Relaxed crystal structures

LaMg3 (Fm-3m), relaxed in PBE:
{"group": "Fm-3m", "cell": {"a": 7.509}, "sites": [["La", "4a", 0, 0, 0], ["Mg", "4b", 0.5, 0.5, 0.5], ["Mg", "8c", 0.25, 0.25, 0.25]]}

LaMgAg (P-62m), relaxed in PBE:
{"group": "P-62m", "cell": {"a": 7.943, "c": 4.367}, "sites": [["La", "3f", 0.5835, 0, 0], ["Mg", "3g", 0.2379, 0, 0.5], ["Ag", "1a", 0, 0, 0], ["Ag", "2d", "1/3", "2/3", 0.5]]}

LaMgZn (P-62m), relaxed in PBE:
{"group": "P-62m", "cell": {"a": 7.484, "c": 4.715}, "sites": [["La", "3f", 0.5796, 0, 0], ["Mg", "3g", 0.2381, 0, 0.5], ["Zn", "1a", 0, 0, 0], ["Zn", "2d", "1/3", "2/3", 0.5]]}

La3Mg (Fm-3m), relaxed in PBE:
{"group": "Fm-3m", "cell": {"a": 8.175}, "sites": [["Mg", "4a", 0, 0, 0], ["La", "4b", 0.5, 0.5, 0.5], ["La", "8c", 0.25, 0.25, 0.25]]}

La3Mg (P4/mmm), relaxed in PBE:
{"group": "P4/mmm", "cell": {"a": 3.81, "c": 9.414}, "sites": [["Mg", "1a", 0, 0, 0], ["La", "2h", 0.5, 0.5, 0.2289], ["La", "1b", 0, 0, 0.5]]}

LaMgCu (P-62m), relaxed in PBE:
{"group": "P-62m", "cell": {"a": 7.759, "c": 4.15}, "sites": [["La", "3f", 0.5825, 0, 0], ["Mg", "3g", 0.2347, 0, 0.5], ["Cu", "1a", 0, 0, 0], ["Cu", "2d", "1/3", "2/3", 0.5]]}

La3Mg4Ag2 (P-62m), relaxed in PBE:
{"group": "P-62m", "cell": {"a": 7.859, "c": 4.606}, "sites": [["La", "3f", 0.5741, 0, 0], ["Mg", "3g", 0.2463, 0, 0.5], ["Mg", "1a", 0, 0, 0], ["Ag", "2d", "1/3", "2/3", 0.5]]}

La6Mg7Ag5 (P-62m), relaxed in PBE:
{"group": "P-62m", "cell": {"a": 7.861, "c": 9.058}, "sites": [["La", "3f", 0.5878, 0, 0], ["La", "3g", 0.5683, 0, 0.5], ["Mg", "6i", 0.2412, 0, 0.2415], ["Mg", "1b", 0, 0, 0.5], ["Ag", "1a", 0, 0, 0], ["Ag", "4h", "1/3", "2/3", 0.2471]]}

La3Mg4Ag2 (P-6), relaxed in PBE:
{"group": "P-6", "cell": {"a": 7.942, "c": 4.524}, "sites": [["La", "3j", 0.5808, 0.9882, 0], ["Mg", "3k", 0.2325, 0.9977, 0.5], ["Ag", "1a", 0, 0, 0], ["Ag", "1d", "1/3", "2/3", 0.5], ["Mg", "1f", "2/3", "1/3", 0.5]]}

La3Mg4Cu2 (P-62m), relaxed in PBE:
{"group": "P-62m", "cell": {"a": 7.79, "c": 4.411}, "sites": [["La", "3f", 0.5724, 0, 0], ["Mg", "3g", 0.2515, 0, 0.5], ["Mg", "1a", 0, 0, 0], ["Cu", "2d", "1/3", "2/3", 0.5]]}

LaMg2Ni (Cmcm), relaxed in PBE:
{"group": "Cmcm", "cell": {"a": 4.217, "b": 10.204, "c": 8.37}, "sites": [["La", "4c", 0, 0.4401, 0.25], ["Ni", "4c", 0, 0.7254, 0.25], ["Mg", "8f", 0, 0.1548, 0.0551]]}
